Relaxed structures: Pnma GdAlO3(100) on Pnma YFeO3(100)

1 cell of GdAlO3(100) on 1 of YFeO3(100), with [001] along [001]; the film is strained by +2.2% and +0.7% in the plane and −0.9% along its normal. The learned potential PET-MAD placed the film on the substrate, for up to three pairs of terminations. DFT then relaxed up to 6 Å on each side of the interface, with the rest of the substrate held and the rest of the film rigid, and the same atoms of each slab alone.

The interface (14 Al, 16 Fe, 14 Gd, 90 O and 16 Y atoms), relaxed in r2SCAN+rVV10:
150
Lattice="5.2531 0 0 0 7.5678 0 0 0 53.76" pbc="T T F"
O 4.383 0.147 7.11
O 4.384 3.639 7.109
O 2.104 1.893 7.723
Y 5.132 5.677 7.732
Fe 2.768 0.129 8.08
Fe 2.768 3.657 8.08
O 2.956 5.675 8.055
Y 5.227 1.895 8.208
O 1.089 4.178 9.052
O 1.091 7.174 9.051
O 3.648 0.385 9.757
O 3.651 3.394 9.754
Y 2.499 5.676 10.348
O 0.587 1.892 10.506
Fe 0.037 0.031 10.733
Fe 0.037 3.754 10.733
O 4.733 5.676 10.852
Y 2.74 1.891 11.147
O 1.603 4.21 11.858
O 1.602 7.141 11.857
O 4.244 0.429 12.423
O 4.244 3.355 12.423
Y 0.099 5.676 13.123
O 2.045 1.892 13.299
Fe 2.627 0 13.516
Fe 2.627 3.784 13.516
O 3.208 5.676 13.733
Y 5.154 1.892 13.908
O 1.009 4.213 14.608
O 1.009 7.139 14.608
O 3.636 0.429 15.217
O 3.636 3.355 15.217
Y 2.527 5.676 15.918
O 0.582 1.892 16.093
Fe 0 0 16.31
Fe 0 3.784 16.31
O 4.672 5.676 16.527
Y 2.726 1.892 16.702
O 1.617 4.213 17.403
O 1.617 7.139 17.403
O 4.244 0.429 18.011
O 4.244 3.355 18.011
Y 0.099 5.676 18.712
O 2.045 1.892 18.887
Fe 2.627 0 19.104
Fe 2.627 3.784 19.104
O 3.208 5.676 19.321
Y 5.154 1.892 19.496
O 1.009 4.213 20.197
O 1.009 7.139 20.197
O 3.636 0.429 20.805
O 3.636 3.355 20.805
Y 2.527 5.676 21.506
O 0.582 1.892 21.681
Fe 0 0 21.898
Fe 0 3.784 21.898
O 4.672 5.676 22.115
Y 2.726 1.892 22.29
O 1.617 4.213 22.991
O 1.617 7.139 22.991
O 4.246 0.432 23.582
O 4.246 3.352 23.582
Y 0.103 5.676 24.294
O 2.045 1.892 24.469
Fe 2.634 3.792 24.675
Fe 2.634 7.56 24.676
O 3.215 5.676 24.914
Y 5.156 1.892 25.056
O 1.024 4.215 25.767
O 1.024 7.137 25.767
O 3.65 0.437 26.331
O 3.65 3.348 26.331
Y 2.534 5.676 27.118
O 0.553 1.892 27.282
Fe 5.245 3.8 27.425
Fe 5.245 7.553 27.425
O 4.712 5.676 27.638
Y 2.719 1.892 27.804
O 1.62 4.16 28.571
O 1.62 7.192 28.571
O 4.15 0.376 29.058
O 4.15 3.409 29.058
Gd 0.082 5.676 29.898
O 2.199 1.892 30.056
Al 2.655 3.807 30.137
Al 2.655 7.546 30.137
O 3.084 5.676 30.279
Gd 5.211 1.892 30.395
O 1.131 4.096 31.232
O 1.132 7.257 31.233
O 3.757 0.319 31.643
O 3.757 3.466 31.643
Gd 2.599 5.677 32.572
O 0.417 1.892 32.696
Al 0.005 3.798 32.751
O 4.868 5.676 32.834
Al 0.005 7.555 32.751
Gd 2.686 1.893 32.952
O 1.497 4.101 33.883
O 1.496 7.252 33.884
O 4.119 0.32 34.225
O 4.12 3.465 34.226
Gd 0.09 5.676 35.19
O 2.198 1.893 35.292
Al 2.644 0.001 35.363
Al 2.645 3.784 35.362
O 3.092 5.676 35.432
Gd 5.199 1.892 35.535
O 1.195 4.157 36.532
O 1.197 7.194 36.536
O 3.824 0.374 36.807
O 3.823 3.411 36.808
Gd 2.573 5.676 37.806
O 0.465 1.893 37.908
Al 0.018 0.001 37.979
Al 0.018 3.784 37.979
O 4.824 5.676 38.049
Gd 2.717 1.892 38.152
O 1.468 4.158 39.149
O 1.465 7.194 39.152
O 4.093 0.374 39.423
O 4.094 3.411 39.425
Gd 0.09 5.676 40.423
O 2.198 1.893 40.525
Al 2.644 0.001 40.596
Al 2.645 3.784 40.596
O 3.092 5.676 40.666
Gd 5.199 1.892 40.769
O 1.123 4.123 41.684
O 1.124 7.229 41.686
O 3.781 0.336 42.089
O 3.781 3.448 42.089
Gd 2.611 5.676 42.942
O 0.452 1.892 43.163
Al 0.027 3.802 43.22
Al 0.027 7.549 43.219
O 4.837 5.676 43.3
Gd 2.771 1.892 43.438
O 1.586 4.12 44.195
O 1.585 7.229 44.197
O 4.173 0.299 44.799
O 4.173 3.483 44.798
O 2.406 1.892 45.718
Al 2.538 3.888 45.717
Gd 0.09 5.679 45.696
Al 2.536 7.466 45.718
Gd 0.227 1.894 45.995
O 3.099 5.677 45.951
O 1.01 3.895 46.715
O 1.009 7.458 46.717

The strained slab of Pnma GdAlO3(100) alone (14 Al, 14 Gd and 42 O atoms), relaxed in r2SCAN+rVV10:
70
Lattice="5.2531 0 0 0 7.5678 0 0 0 30.72" pbc="T T F"
O 4.273 0.106 6.593
O 4.273 3.681 6.593
Gd 5.08 5.677 7.344
O 2.231 1.893 7.388
Al 2.765 0.098 7.599
Gd 5.209 1.893 7.619
Al 2.765 3.689 7.599
O 2.846 5.678 7.575
O 1.144 4.05 8.542
O 1.144 7.305 8.542
O 3.728 0.305 9.112
O 3.728 3.482 9.112
Gd 2.539 5.678 9.902
Al 0.013 0.02 10.115
O 0.412 1.893 10.052
Al 0.014 3.767 10.115
O 4.878 5.677 10.118
Gd 2.67 1.894 10.368
O 1.495 4.102 11.251
O 1.494 7.252 11.252
O 4.139 0.311 11.632
O 4.14 3.476 11.632
Gd 0.088 5.677 12.572
Al 2.642 0.002 12.745
O 2.195 1.894 12.674
Al 2.643 3.785 12.745
O 3.09 5.677 12.815
Gd 5.197 1.893 12.918
O 1.193 4.159 13.914
O 1.195 7.195 13.918
O 3.821 0.375 14.189
O 3.821 3.412 14.19
Gd 2.571 5.677 15.188
O 0.463 1.894 15.291
Al 0.016 0.002 15.361
Al 0.016 3.785 15.361
O 4.822 5.677 15.431
Gd 2.715 1.893 15.534
O 1.466 4.159 16.532
O 1.463 7.195 16.534
O 4.09 0.375 16.805
O 4.092 3.412 16.807
Gd 0.088 5.677 17.805
O 2.195 1.894 17.907
Al 2.642 0.002 17.978
Al 2.643 3.785 17.978
O 3.09 5.677 18.048
Gd 5.197 1.893 18.151
O 1.121 4.124 19.066
O 1.122 7.229 19.069
O 3.779 0.337 19.471
O 3.779 3.449 19.471
Gd 2.609 5.677 20.324
O 0.45 1.893 20.545
Al 0.025 3.803 20.602
Al 0.025 7.55 20.601
O 4.835 5.677 20.682
Gd 2.769 1.893 20.82
O 1.584 4.121 21.577
O 1.583 7.23 21.579
O 4.17 0.3 22.181
O 4.171 3.485 22.18
O 2.404 1.893 23.1
Al 2.536 3.889 23.099
Gd 0.088 5.68 23.078
Al 2.534 7.467 23.1
O 3.097 5.678 23.333
Gd 0.225 1.895 23.377
O 1.008 3.896 24.097
O 1.007 7.459 24.099
